Relaxed structures: Im-3m Na(110) on I4/mcm Nb5Si3(100)

12 cells of Na(110) on 3 of Nb5Si3(100), with [1-15] along [01-1]; the film is strained by +4.2% and −1.8% in the plane and −1.0% along its normal. The learned potential PET-MAD placed the film on the substrate, for up to three pairs of terminations. DFT then relaxed up to 6 Å on each side of the interface, with the rest of the substrate held and the rest of the film rigid, and the same atoms of each slab alone.

The interface (Na48Nb90Si54), relaxed in r2SCAN+rVV10:
192
Lattice="5.0515 10.0308 0 -10.103 10.0308 0 0 0 38.4" pbc="T T F"
Nb -5.052 9.311 6.841
Nb 0 9.311 6.841
Nb -7.581 10.745 6.844
Nb -2.529 10.745 6.844
Nb 2.522 10.745 6.844
Nb -5.052 19.342 6.841
Si -2.53 3.23 7.285
Si -5.058 6.802 7.285
Si -0.007 6.802 7.285
Si -7.581 13.261 7.285
Si -2.53 13.261 7.285
Si -5.058 16.833 7.285
Nb 0.002 2.168 8.055
Nb -7.58 7.868 8.052
Nb -2.528 7.868 8.052
Nb 2.523 7.868 8.052
Nb -5.049 12.199 8.055
Nb 0.002 12.199 8.055
Nb -3.789 5.018 8.823
Nb -1.262 5.014 8.827
Nb 1.263 5.018 8.823
Nb -6.314 15.045 8.827
Nb -3.789 15.048 8.823
Nb -1.262 15.045 8.827
Si -8.84 10.031 8.934
Si -6.314 10.03 8.933
Si -3.788 10.031 8.934
Si -1.262 10.03 8.933
Si 1.263 10.031 8.934
Si 3.789 10.03 8.933
Nb -5.052 7.864 9.711
Nb 0 7.864 9.711
Nb -7.574 12.199 9.711
Nb -2.523 12.199 9.711
Nb 2.529 12.199 9.711
Nb -5.052 17.895 9.711
Si 0.003 3.369 10.492
Si -2.526 6.664 10.49
Si 2.525 6.664 10.49
Si -5.048 13.4 10.492
Si 0.003 13.4 10.492
Si -2.526 16.695 10.49
Nb 0.001 0.781 11.087
Nb -7.575 9.252 11.086
Nb -2.523 9.252 11.086
Nb 2.528 9.252 11.086
Nb -5.05 10.812 11.087
Nb 0.001 10.812 11.087
Nb -2.525 4.253 11.678
Nb -5.051 5.782 11.68
Nb 0 5.782 11.68
Nb -7.577 14.284 11.678
Nb -2.525 14.284 11.678
Nb -5.051 15.813 11.68
Si -5.051 8.381 12.237
Si 0 8.381 12.237
Si -7.577 11.681 12.237
Si -2.526 11.681 12.237
Si 2.526 11.681 12.237
Si -5.051 18.411 12.237
Nb 0 2.819 13.122
Nb -2.526 7.212 13.122
Nb 2.526 7.212 13.122
Nb -5.051 12.85 13.122
Nb 0 12.849 13.122
Nb -2.526 17.243 13.122
Si -3.789 5.015 13.887
Si -1.263 5.015 13.887
Si 1.263 5.015 13.887
Nb -8.84 10.031 13.887
Nb -6.314 10.031 13.887
Nb -3.789 10.031 13.887
Nb -1.263 10.031 13.887
Nb 1.263 10.031 13.887
Nb 3.789 10.031 13.887
Si -6.314 15.046 13.887
Si -3.789 15.046 13.887
Si -1.263 15.046 13.887
Nb -2.526 2.819 14.653
Nb -5.051 7.212 14.653
Nb 0 7.212 14.653
Nb -7.577 12.85 14.653
Nb -2.526 12.85 14.653
Nb -5.051 17.243 14.653
Si 0 1.65 15.538
Si -7.577 8.381 15.538
Si -2.526 8.381 15.538
Si 2.526 8.381 15.538
Si -5.051 11.681 15.538
Si 0 11.681 15.538
Nb -0.002 4.257 16.104
Nb -2.53 5.776 16.107
Nb 2.519 5.771 16.099
Nb -5.046 14.291 16.101
Nb 0.002 14.29 16.107
Nb -2.524 15.807 16.105
Nb -5.05 9.258 16.73
Nb -0.01 9.258 16.727
Nb -7.572 10.8 16.723
Nb -2.517 10.802 16.731
Nb 2.526 10.805 16.723
Nb -5.048 19.292 16.72
Si -2.525 3.373 17.284
Si -5.055 6.663 17.294
Si -0.011 6.659 17.289
Si -7.575 13.397 17.267
Si -2.516 13.405 17.287
Si -5.053 16.697 17.268
Nb 0.002 2.155 18.078
Nb -7.568 7.879 18.084
Nb -2.526 7.866 18.102
Nb 2.522 7.864 18.068
Nb -5.042 12.195 18.068
Nb 0.001 12.196 18.091
Nb 1.259 4.999 18.942
Si -8.838 10.031 18.918
Si -6.308 10.05 18.915
Si -3.785 10.041 18.913
Si -1.258 10.035 18.921
Si 1.264 10.018 18.901
Si 3.794 10.018 18.897
Nb -6.318 15.048 18.927
Nb -3.791 15.062 18.942
Nb -3.792 5.013 18.958
Nb -1.262 5.006 18.971
Nb -1.271 15.055 18.975
Nb -0.01 7.848 19.715
Nb -5.058 7.877 19.713
Nb -7.573 12.237 19.68
Nb -2.518 12.22 19.711
Nb 2.531 12.185 19.685
Nb -5.06 17.859 19.684
Si 0.007 3.196 20.498
Si -2.529 6.782 20.529
Si 2.508 6.798 20.457
Si -5.062 13.266 20.452
Si -0.014 13.267 20.52
Si -2.558 16.867 20.505
Nb -0.018 0.718 21.033
Nb -7.559 9.322 21.036
Nb -2.526 9.286 21.023
Nb 2.545 9.256 21.011
Nb -5.029 10.818 21.035
Nb 0.042 10.784 21.023
Na -2.526 4.11 22.14
Na 0.404 5.539 22.247
Na -5.284 5.813 22.203
Na -3.026 14.45 22.243
Na -6.294 15.101 22.386
Na -7.854 12.1 22.94
Na -4.794 18.092 22.968
Na 0.293 8.624 23.299
Na -2.278 11.468 23.26
Na 2.73 11.284 23.369
Na -2.637 7.267 23.533
Na -5.451 9.011 23.491
Na -5.165 12.091 25.306
Na -8.517 9.966 25.545
Na 3.042 8.374 25.625
Na -0.609 2.773 25.751
Na -3.51 4.802 25.796
Na -7.68 14.527 25.818
Na -4.406 15.896 25.819
Na 0.49 11.01 25.86
Na -1.809 13.625 25.903
Na -6.127 7.198 25.985
Na -2.817 9.392 26.035
Na -0.296 6.623 26.058
Na -0.591 4.65 28.771
Na 2.776 6.322 28.771
Na -3.117 7.158 28.771
Na 0.251 8.83 28.771
Na -5.643 9.666 28.771
Na 3.618 10.502 28.771
Na -2.275 11.338 28.771
Na -8.168 12.173 28.771
Na 1.093 13.009 28.771
Na -4.801 13.845 28.771
Na -1.433 15.517 28.771
Na -3.959 18.025 28.771
Na -1.012 2.564 31.698
Na -3.538 5.072 31.698
Na -0.17 6.744 31.698
Na -6.064 7.58 31.698
Na 3.198 8.416 31.698
Na -2.696 9.252 31.698
Na -8.589 10.088 31.698
Na 0.672 10.924 31.698
Na -5.222 11.759 31.698
Na -1.854 13.431 31.698
Na -7.747 14.267 31.698
Na -4.38 15.939 31.698

The strained slab of Im-3m Na(110) alone (Na48), relaxed in r2SCAN+rVV10:
48
Lattice="5.0515 10.0308 0 -10.103 10.0308 0 0 0 22.4" pbc="T T F"
Na 2.775 6.35 6.838
Na -3.128 7.176 6.847
Na 0.236 8.854 6.842
Na -5.642 9.691 6.847
Na 3.619 10.524 6.84
Na -2.279 11.361 6.846
Na -8.174 12.2 6.839
Na -4.809 13.865 6.849
Na -1.44 15.533 6.841
Na -3.957 18.048 6.835
Na -0.587 4.678 6.854
Na 1.092 13.035 6.851
Na -1.019 2.581 9.711
Na -3.546 5.09 9.723
Na -0.17 6.763 9.716
Na -6.068 7.594 9.709
Na 3.195 8.426 9.713
Na -2.697 9.259 9.713
Na -8.593 10.105 9.707
Na 0.676 10.936 9.714
Na -5.22 11.773 9.72
Na -1.851 13.441 9.712
Na -7.754 14.278 9.705
Na -4.378 15.952 9.711
Na -0.584 4.662 12.639
Na 2.784 6.334 12.639
Na -3.11 7.17 12.639
Na 0.258 8.842 12.639
Na -5.635 9.678 12.639
Na 3.626 10.514 12.639
Na -2.268 11.35 12.639
Na -8.161 12.185 12.639
Na 1.1 13.021 12.639
Na -4.793 13.857 12.639
Na -1.426 15.529 12.639
Na -3.951 18.037 12.639
Na -1.005 2.576 15.566
Na -3.53 5.084 15.566
Na -0.163 6.756 15.566
Na -6.056 7.592 15.566
Na 3.205 8.428 15.566
Na -2.688 9.264 15.566
Na -8.582 10.1 15.566
Na 0.679 10.935 15.566
Na -5.214 11.771 15.566
Na -1.846 13.443 15.566
Na -7.74 14.279 15.566
Na -4.372 15.951 15.566

The interface (Na48Nb90Si54), relaxed in r2SCAN+rVV10:
192
Lattice="5.0515 10.0308 0 -10.103 10.0308 0 0 0 38.4" pbc="T T F"
Nb 0.005 2.696 6.787
Nb -2.52 7.335 6.787
Nb 2.531 7.335 6.787
Nb -5.046 12.727 6.787
Nb 0.005 12.727 6.787
Nb -2.52 17.365 6.787
Si -3.784 5.016 7.212
Si -1.257 5.016 7.214
Si 1.268 5.016 7.212
Si -6.308 15.047 7.214
Si -3.784 15.047 7.212
Si -1.257 15.047 7.214
Nb -8.843 10.026 7.437
Nb -6.314 10.037 7.436
Nb -3.792 10.026 7.437
Nb -1.262 10.037 7.436
Nb 1.26 10.026 7.437
Nb 3.789 10.037 7.436
Nb -2.519 2.828 8.124
Nb -5.045 7.205 8.125
Nb 0.007 7.205 8.125
Nb -7.57 12.858 8.124
Nb -2.519 12.858 8.124
Nb -5.045 17.235 8.125
Si 0 1.645 9.068
Si -7.573 8.387 9.067
Si -2.521 8.387 9.067
Si 2.53 8.387 9.067
Si -5.051 11.676 9.068
Si 0 11.676 9.068
Nb 0.005 4.263 9.511
Nb -2.522 5.771 9.51
Nb 2.53 5.771 9.51
Nb -5.046 14.293 9.511
Nb 0.005 14.293 9.511
Nb -2.522 15.802 9.51
Nb -5.053 9.267 10.202
Nb -0.001 9.267 10.202
Nb -7.578 10.799 10.202
Nb -2.527 10.799 10.202
Nb 2.525 10.799 10.202
Nb -5.053 19.298 10.202
Si -2.527 3.377 10.712
Si -5.053 6.655 10.713
Si -0.002 6.655 10.713
Si -7.578 13.408 10.712
Si -2.527 13.408 10.712
Si -5.053 16.686 10.713
Nb 0 2.197 11.61
Nb -7.577 7.834 11.61
Nb -2.526 7.834 11.61
Nb 2.526 7.834 11.61
Nb -5.051 12.227 11.61
Nb 0 12.227 11.61
Nb -3.789 5.015 12.376
Nb -1.263 5.015 12.376
Nb 1.263 5.015 12.376
Si -8.84 10.031 12.376
Si -6.314 10.031 12.376
Si -3.789 10.031 12.376
Si -1.263 10.031 12.376
Si 1.263 10.031 12.376
Si 3.789 10.031 12.376
Nb -6.314 15.046 12.376
Nb -3.789 15.046 12.376
Nb -1.263 15.046 12.376
Nb -5.051 7.834 13.142
Nb 0 7.834 13.142
Nb -7.577 12.227 13.142
Nb -2.526 12.228 13.142
Nb 2.526 12.227 13.142
Nb -5.051 17.865 13.142
Si 0 3.365 14.026
Si -2.526 6.666 14.026
Si 2.526 6.666 14.026
Si -5.051 13.396 14.026
Si 0 13.396 14.026
Si -2.526 16.697 14.026
Nb 0 0.765 14.573
Nb -7.577 9.265 14.573
Nb -2.526 9.265 14.573
Nb 2.526 9.265 14.573
Nb -5.051 10.796 14.573
Nb 0 10.796 14.573
Nb -2.526 4.25 15.195
Nb -5.051 5.781 15.195
Nb 0 5.781 15.195
Nb -7.577 14.281 15.195
Nb -2.526 14.281 15.195
Nb -5.051 15.812 15.195
Si -5.055 8.37 15.723
Si 0.005 8.374 15.725
Si -7.582 11.688 15.725
Si -2.521 11.692 15.723
Si 2.527 11.691 15.74
Si -5.052 18.401 15.74
Nb -0.006 2.826 16.619
Nb -2.524 7.195 16.607
Nb 2.533 7.205 16.619
Nb -5.053 12.867 16.606
Nb 0.007 12.857 16.616
Nb -2.532 17.236 16.617
Nb -6.314 10.03 17.345
Nb -3.788 10.031 17.339
Nb -1.261 10.033 17.345
Si -3.785 5.013 17.433
Si -1.269 5.012 17.434
Si 1.262 5.016 17.422
Nb -8.839 10.033 17.359
Nb 1.264 10.029 17.358
Nb 3.79 10.031 17.363
Si -3.793 15.049 17.432
Si -1.263 15.047 17.421
Si -6.309 15.05 17.434
Nb -5.05 7.219 18.129
Nb -0.007 7.221 18.128
Nb -7.57 12.842 18.128
Nb -2.527 12.844 18.128
Nb -2.525 2.812 18.176
Nb -5.051 17.25 18.176
Si -7.577 8.431 19.05
Si -2.523 8.416 19.021
Si -5.051 11.648 19.02
Si 0.004 11.634 19.046
Si 0.002 1.601 19.054
Si 2.528 8.429 19.052
Nb 0.014 4.215 19.608
Nb -2.539 5.805 19.639
Nb 2.509 5.816 19.608
Nb -0.013 14.245 19.606
Nb -5.04 14.257 19.638
Nb -2.518 15.852 19.604
Nb -5.019 9.188 20.015
Nb -0.027 9.18 20.038
Nb -7.542 10.884 20.04
Nb -2.551 10.877 20.016
Nb 2.525 10.873 20.076
Nb -5.042 19.219 20.078
Si -5.068 6.618 20.71
Si -0.022 6.608 20.693
Si -2.516 13.45 20.709
Si -7.559 13.455 20.694
Si -2.517 3.416 20.781
Si -5.066 16.643 20.78
Na 0.475 1.868 22.226
Na 2.074 8.144 22.203
Na -2.577 8.225 22.189
Na -0.459 11.684 22.218
Na -4.97 11.857 22.19
Na -7.053 8.447 22.278
Na -4.385 4.775 22.847
Na -3.115 15.341 22.844
Na -0.84 4.958 22.905
Na -6.712 15.079 22.912
Na 2.551 11.483 23.302
Na -5.075 18.572 23.305
Na -3.912 9.955 25.528
Na -6.508 12.433 25.737
Na -1.332 7.467 25.81
Na 0.169 1 25.948
Na -7.446 8.408 25.942
Na 2.121 8.935 25.905
Na -0.364 11.56 25.881
Na -2.984 13.914 25.942
Na -2.335 3.574 26.032
Na 1.182 4.963 25.961
Na -4.911 6.015 25.967
Na -5.455 16.433 26.045
Na 0.74 2.87 28.866
Na -1.785 5.378 28.866
Na 1.582 7.05 28.866
Na -4.311 7.886 28.866
Na -0.943 9.558 28.866
Na -6.837 10.393 28.866
Na 2.424 11.229 28.866
Na -3.469 12.065 28.866
Na -0.102 13.737 28.866
Na -5.995 14.573 28.866
Na -2.627 16.245 28.866
Na -5.153 18.753 28.866
Na 0.32 0.785 31.793
Na -2.206 3.292 31.793
Na 1.162 4.964 31.793
Na -4.732 5.8 31.793
Na -1.364 7.472 31.793
Na -7.258 8.308 31.793
Na 2.003 9.144 31.793
Na -3.89 9.98 31.793
Na -0.522 11.651 31.793
Na -6.416 12.487 31.793
Na -3.048 14.159 31.793
Na -5.574 16.667 31.793

The interface (Na48Nb90Si54), relaxed in r2SCAN+rVV10:
192
Lattice="5.0515 10.0308 0 -10.103 10.0308 0 0 0 38.4" pbc="T T F"
Si -0.003 1.534 6.813
Si -7.581 8.493 6.81
Si -2.529 8.493 6.81
Si 2.522 8.493 6.81
Si -5.054 11.565 6.813
Si -0.003 11.565 6.813
Nb 0 4.095 7.418
Nb -2.531 5.937 7.414
Nb 2.521 5.937 7.414
Nb -5.051 14.126 7.418
Nb 0 14.126 7.418
Nb -2.531 15.968 7.414
Nb -5.048 9.186 7.845
Nb 0.003 9.186 7.845
Nb -7.577 10.871 7.841
Nb -2.526 10.871 7.841
Nb 2.526 10.871 7.841
Nb -5.048 19.217 7.845
Si -2.526 3.43 8.381
Si -5.057 6.596 8.377
Si -0.005 6.596 8.377
Si -7.577 13.461 8.381
Si -2.526 13.461 8.381
Si -5.057 16.627 8.377
Nb 0.004 2.236 9.351
Nb -7.58 7.793 9.351
Nb -2.528 7.793 9.351
Nb 2.523 7.793 9.351
Nb -5.047 12.267 9.351
Nb 0.004 12.267 9.351
Si -8.839 10.03 10.028
Si -6.314 10.03 10.027
Si -3.787 10.03 10.028
Si -1.263 10.03 10.027
Si 1.264 10.03 10.028
Si 3.789 10.03 10.027
Nb -3.789 5.017 10.089
Nb -1.264 5.015 10.091
Nb 1.262 5.017 10.089
Nb -6.316 15.046 10.091
Nb -3.789 15.048 10.089
Nb -1.264 15.046 10.091
Nb -5.053 7.817 10.838
Nb -0.001 7.817 10.838
Nb -7.574 12.245 10.842
Nb -2.522 12.245 10.842
Nb 2.529 12.245 10.842
Nb -5.053 17.848 10.838
Si 0.003 3.367 11.729
Si -2.528 6.663 11.729
Si 2.524 6.663 11.729
Si -5.049 13.398 11.729
Si 0.003 13.398 11.729
Si -2.528 16.694 11.729
Nb 0 0.765 12.254
Nb -7.577 9.265 12.254
Nb -2.526 9.265 12.254
Nb 2.526 9.265 12.254
Nb -5.051 10.796 12.254
Nb 0 10.796 12.254
Nb -2.526 4.25 12.876
Nb -5.051 5.781 12.876
Nb 0 5.781 12.876
Nb -7.577 14.281 12.876
Nb -2.526 14.281 12.876
Nb -5.051 15.812 12.876
Si -5.051 8.381 13.422
Si 0 8.381 13.422
Si -7.577 11.681 13.422
Si -2.526 11.681 13.422
Si 2.526 11.681 13.422
Si -5.051 18.411 13.422
Nb 0 2.819 14.307
Nb -2.526 7.212 14.307
Nb 2.526 7.212 14.307
Nb -5.051 12.85 14.307
Nb 0 12.849 14.307
Nb -2.526 17.243 14.307
Si -3.789 5.015 15.073
Si -1.263 5.015 15.073
Si 1.263 5.015 15.073
Nb -8.84 10.031 15.073
Nb -6.314 10.031 15.073
Nb -3.789 10.031 15.073
Nb -1.263 10.031 15.073
Nb 1.263 10.031 15.073
Nb 3.789 10.031 15.073
Si -6.314 15.046 15.073
Si -3.789 15.046 15.073
Si -1.263 15.046 15.073
Nb -2.526 2.808 15.823
Nb -5.052 7.223 15.825
Nb 0 7.222 15.828
Nb -7.576 12.84 15.827
Nb -2.525 12.84 15.828
Nb -5.052 17.253 15.828
Si 0.001 1.648 16.749
Si -2.526 8.384 16.745
Si 2.525 8.385 16.746
Si -5.05 11.679 16.745
Si 0 11.678 16.745
Si -7.578 8.385 16.755
Nb -2.525 5.787 17.248
Nb -0.002 14.278 17.248
Nb -0.002 4.245 17.257
Nb 2.531 5.791 17.256
Nb -5.054 14.275 17.256
Nb -2.525 15.819 17.257
Nb -5.053 9.287 17.948
Nb 0.002 9.278 17.935
Nb -7.567 10.785 17.947
Nb -2.529 10.783 17.936
Nb 2.526 10.777 17.947
Nb -5.06 19.315 17.948
Si -2.507 3.365 18.365
Si -5.076 6.67 18.37
Si -0.001 6.658 18.375
Si -7.588 13.413 18.373
Si -2.524 13.403 18.375
Si -5.039 16.689 18.379
Nb -0.013 2.204 19.337
Nb -2.531 7.842 19.331
Nb 2.543 7.844 19.334
Nb -5.059 12.22 19.331
Nb 0.002 12.218 19.331
Nb -7.574 7.841 19.352
Nb -3.786 5.022 19.948
Nb -1.267 5.011 20.01
Nb 1.259 5.027 20.02
Nb -3.784 15.035 20.015
Nb -1.254 15.042 20.009
Nb -6.315 15.053 20.009
Si -8.848 10.046 20.206
Si -3.796 10.044 20.23
Si -1.263 10.029 20.214
Si 1.272 10.016 20.225
Si -6.321 10.025 20.271
Si 3.793 10.05 20.273
Nb -4.994 7.751 20.687
Nb -0.002 7.767 20.673
Nb -7.585 12.322 20.672
Nb -2.522 12.293 20.674
Nb 2.448 12.322 20.682
Nb -5.021 17.784 20.688
Na -0.275 2.513 22.664
Na 2.584 8.38 22.687
Na -2.6 8.88 22.741
Na -5.07 11.61 22.698
Na -2.175 17.105 22.692
Na 0.103 11.076 22.752
Na -3.777 4.998 23.034
Na -8.455 9.94 23.049
Na -4.862 15.419 23.132
Na -0.627 5.992 23.233
Na -7.795 14.511 23.172
Na -1.829 13.861 23.305
Na 0.069 8.686 25.64
Na -5.755 9.335 25.562
Na 3.449 10.518 25.566
Na -2.461 11.219 25.689
Na -8.136 12.071 25.821
Na -4.313 17.874 25.782
Na -3.217 6.997 25.93
Na 0.897 12.903 25.889
Na 2.559 6.259 26.037
Na -4.921 13.684 26.03
Na -0.759 4.322 26.084
Na -1.589 15.583 26.113
Na -1.164 2.431 28.818
Na -3.689 4.939 28.818
Na -0.322 6.61 28.818
Na -6.215 7.446 28.818
Na 3.046 8.282 28.818
Na -2.847 9.118 28.818
Na -8.741 9.954 28.818
Na 0.52 10.79 28.818
Na -5.373 11.626 28.818
Na -2.006 13.298 28.818
Na -7.899 14.133 28.818
Na -4.531 15.805 28.818
Na -0.742 4.525 31.745
Na 2.625 6.197 31.745
Na -3.268 7.032 31.745
Na 0.099 8.704 31.745
Na -5.794 9.54 31.745
Na 3.467 10.376 31.745
Na -2.426 11.212 31.745
Na -8.32 12.048 31.745
Na 0.941 12.884 31.745
Na -4.952 13.72 31.745
Na -1.584 15.391 31.745
Na -4.11 17.899 31.745
